Relaxed structures from a DFT study of Ti at the Σ11 (113)[1-10] symmetric tilt grain boundary in fcc Ir

They can include metastable forms and reference structures, such as a clean host or a free molecule. Learned potentials proposed many of the starting structures, and made any amorphous part.

A bicrystal and its third vector (Ir153Ti), relaxed in r2SCAN:
154
Lattice="9.5158 -4.5086 0.0001 0 9.0173 -0.0001 0.0002 -0.0003 25.7631" pbc="T T T"
Ir 7.478 -2.273 0.001
Ir 0.681 2.235 -0.001
Ir 3.399 2.235 -0.001
Ir 6.118 2.236 0.001
Ir 8.836 2.235 -0.001
Ir 2.04 6.742 0.002
Ir 4.76 6.744 -0.001
Ir 2.04 0.205 1.287
Ir 4.758 0.207 1.29
Ir 7.479 0.205 1.291
Ir 0.681 4.715 1.291
Ir 3.399 4.715 1.292
Ir 6.117 4.714 1.291
Ir 8.838 4.716 1.29
Ir 6.117 -1.836 2.338
Ir 8.838 -1.835 2.341
Ir 2.04 2.672 2.341
Ir 4.758 2.673 2.34
Ir 7.479 2.673 2.338
Ir 0.681 7.181 2.34
Ir 3.399 7.181 2.34
Ir 0.682 0.622 3.554
Ir 3.398 0.622 3.554
Ir 6.116 0.622 3.556
Ir 8.837 0.621 3.556
Ir 2.04 5.13 3.557
Ir 4.759 5.13 3.556
Ir 7.48 5.131 3.556
Ir 4.757 -1.437 4.691
Ir 7.477 -1.436 4.692
Ir 0.681 3.071 4.697
Ir 3.4 3.071 4.697
Ir 6.12 3.073 4.692
Ir 8.839 3.071 4.691
Ir 2.04 7.581 4.7
Ir 8.825 -3.485 5.843
Ir 4.771 1.023 5.843
Ir 2.04 1.03 5.869
Ir 7.478 1.025 5.864
Ir 0.679 5.534 5.865
Ir 3.401 5.534 5.865
Ir 6.118 5.534 5.864
Ir 3.399 -1.017 7.015
Ir 6.119 -1.027 7.025
Ir 8.837 -1.026 7.018
Ir 2.04 3.485 7.027
Ir 4.759 3.482 7.018
Ir 7.477 3.482 7.025
Ir 0.681 8 7.015
Ir 7.482 -3.068 8.19
Ir 0.688 1.442 8.193
Ir 3.393 1.442 8.193
Ir 6.114 1.44 8.189
Ir 8.834 1.455 8.179
Ir 2.04 5.933 8.179
Ir 4.762 5.964 8.179
Ir 2.04 -0.613 9.33
Ir 4.745 -0.609 9.331
Ir 7.478 -0.616 9.328
Ir 0.685 3.875 9.325
Ir 3.396 3.875 9.325
Ir 6.118 3.893 9.328
Ir 8.851 3.9 9.33
Ir 6.088 -2.668 10.547
Ir 8.848 -2.669 10.539
Ir 4.749 1.839 10.539
Ir 7.508 1.841 10.547
Ir 0.69 6.348 10.547
Ir 3.391 6.348 10.547
Ti 2.04 1.841 10.555
Ir 0.689 -0.187 11.58
Ir 3.391 -0.187 11.58
Ir 6.116 -0.203 11.587
Ir 8.849 -0.215 11.586
Ir 2.04 4.281 11.578
Ir 4.748 4.293 11.586
Ir 7.48 4.306 11.587
Ir 7.484 -2.234 12.884
Ir 8.829 2.248 12.899
Ir 0.691 2.288 12.883
Ir 3.389 2.288 12.883
Ir 6.112 2.275 12.884
Ir 2.04 6.812 12.893
Ir 4.767 6.757 12.899
Ir 0.676 -0.196 14.163
Ir 3.404 -0.196 14.163
Ir 6.118 -0.201 14.168
Ir 8.832 -0.2 14.17
Ir 2.04 4.303 14.17
Ir 4.764 4.309 14.17
Ir 7.478 4.307 14.168
Ir 6.12 -2.669 15.229
Ir 8.828 -2.674 15.238
Ir 2.04 1.842 15.216
Ir 4.768 1.835 15.237
Ir 7.477 1.839 15.228
Ir 0.682 6.35 15.215
Ir 3.398 6.35 15.215
Ir 2.04 -0.619 16.436
Ir 4.758 -0.623 16.437
Ir 7.476 -0.62 16.439
Ir 0.681 3.889 16.439
Ir 3.4 3.889 16.439
Ir 6.12 3.888 16.439
Ir 8.839 3.886 16.437
Ir 7.479 -3.069 17.577
Ir 0.682 1.438 17.577
Ir 3.398 1.437 17.577
Ir 6.117 1.439 17.577
Ir 8.839 1.438 17.579
Ir 2.04 5.948 17.577
Ir 4.758 5.947 17.579
Ir 3.399 -1.023 18.744
Ir 6.119 -1.023 18.746
Ir 8.838 -1.024 18.745
Ir 2.04 3.486 18.745
Ir 4.758 3.485 18.745
Ir 7.478 3.485 18.746
Ir 0.681 7.994 18.744
Ir 8.838 -3.483 19.901
Ir 2.04 1.027 19.9
Ir 4.759 1.026 19.901
Ir 7.476 1.027 19.897
Ir 0.681 5.535 19.899
Ir 3.4 5.535 19.899
Ir 6.12 5.536 19.897
Ir 4.759 -1.437 21.066
Ir 7.479 -1.437 21.067
Ir 0.681 3.072 21.067
Ir 3.399 3.072 21.067
Ir 6.118 3.072 21.067
Ir 8.837 3.071 21.066
Ir 2.04 7.581 21.065
Ir 0.68 0.622 22.207
Ir 3.401 0.622 22.207
Ir 6.119 0.623 22.205
Ir 8.838 0.621 22.207
Ir 2.04 5.131 22.207
Ir 4.759 5.13 22.207
Ir 7.478 5.132 22.205
Ir 6.118 -1.835 23.423
Ir 8.838 -1.835 23.421
Ir 2.04 2.673 23.423
Ir 4.759 2.674 23.421
Ir 7.479 2.674 23.422
Ir 0.682 7.181 23.422
Ir 3.399 7.181 23.422
Ir 2.04 0.206 24.47
Ir 4.759 0.206 24.472
Ir 7.476 0.205 24.47
Ir 0.681 4.715 24.472
Ir 3.4 4.715 24.472
Ir 6.12 4.714 24.47
Ir 8.837 4.714 24.472

A bicrystal and its third vector (Ir65Ti), relaxed in r2SCAN:
66
Lattice="4.0782 -4.5086 0.001 4.0782 4.5086 -0.001 -0.0001 -0.0058 25.77" pbc="T T T"
Ir 4.759 -2.275 0.002
Ir 3.399 2.234 0
Ir 6.118 2.234 0.003
Ir 2.04 0.206 1.288
Ir 4.758 0.206 1.291
Ir 7.479 0.206 1.291
Ir 3.4 -1.835 2.341
Ir 6.118 -1.835 2.338
Ir 4.758 2.674 2.34
Ir 0.682 0.619 3.554
Ir 3.398 0.619 3.554
Ir 6.118 0.621 3.561
Ir 2.04 -1.432 4.696
Ir 4.758 -1.438 4.693
Ir 3.401 3.07 4.692
Ir 3.391 -3.486 5.85
Ir 4.768 1.022 5.849
Ir 2.04 1.033 5.864
Ir 3.394 -1.019 7.022
Ir 6.118 -1.023 7.035
Ir 4.764 3.49 7.021
Ir 4.772 -3.046 8.187
Ir 6.118 1.43 8.187
Ir 3.386 1.462 8.186
Ir 2.04 -0.61 9.329
Ir 4.752 -0.613 9.34
Ir 7.484 -0.613 9.339
Ir 4.723 1.84 10.549
Ir 3.435 -2.669 10.55
Ti 2.04 1.838 10.565
Ir 0.682 -0.212 11.578
Ir 3.398 -0.212 11.578
Ir 6.118 -0.218 11.587
Ir 4.774 -2.256 12.916
Ir 2.04 -2.217 12.898
Ir 3.384 2.252 12.915
Ir 0.683 -0.2 14.163
Ir 3.397 -0.2 14.163
Ir 6.118 -0.216 14.17
Ir 3.389 -2.68 15.238
Ir 2.04 1.836 15.238
Ir 4.769 1.828 15.237
Ir 2.04 -0.627 16.446
Ir 4.757 -0.632 16.444
Ir 7.479 -0.632 16.444
Ir 4.76 -3.082 17.586
Ir 3.399 1.427 17.585
Ir 6.118 1.43 17.578
Ir 3.4 -1.033 18.753
Ir 6.118 -1.03 18.752
Ir 4.758 3.476 18.752
Ir 3.397 -3.493 19.907
Ir 2.04 1.017 19.905
Ir 4.761 1.016 19.906
Ir 2.04 -1.447 21.074
Ir 4.758 -1.449 21.074
Ir 3.4 3.059 21.073
Ir 0.682 0.61 22.214
Ir 3.398 0.61 22.214
Ir 6.118 0.611 22.211
Ir 3.4 -1.846 23.429
Ir 6.118 -1.844 23.428
Ir 4.758 2.663 23.428
Ir 2.04 0.194 24.475
Ir 4.758 0.195 24.477
Ir 7.478 0.195 24.477

A bicrystal and its third vector (Ir21Ti), relaxed in r2SCAN:
22
Lattice="2.7188 0 0 1.3594 4.5086 0.0033 -0.0004 0.0189 25.7942" pbc="T T T"
Ir 0.68 2.234 0
Ir 2.039 0.2 1.286
Ir 2.039 2.669 2.332
Ir 0.679 0.614 3.553
Ir 3.398 3.06 4.685
Ir 2.039 1.015 5.837
Ir 2.039 3.487 7.033
Ir 0.68 1.463 8.191
Ir 3.399 3.889 9.333
Ti 2.038 1.854 10.583
Ir 2.039 4.341 11.572
Ir 3.397 2.33 12.961
Ir 2.038 4.353 14.164
Ir 2.038 1.87 15.275
Ir 3.397 3.921 16.464
Ir 0.679 1.471 17.606
Ir 2.038 3.524 18.772
Ir 2.038 1.064 19.926
Ir 3.398 3.107 21.093
Ir 0.679 0.66 22.234
Ir 2.038 2.713 23.45
Ir 2.038 0.245 24.495
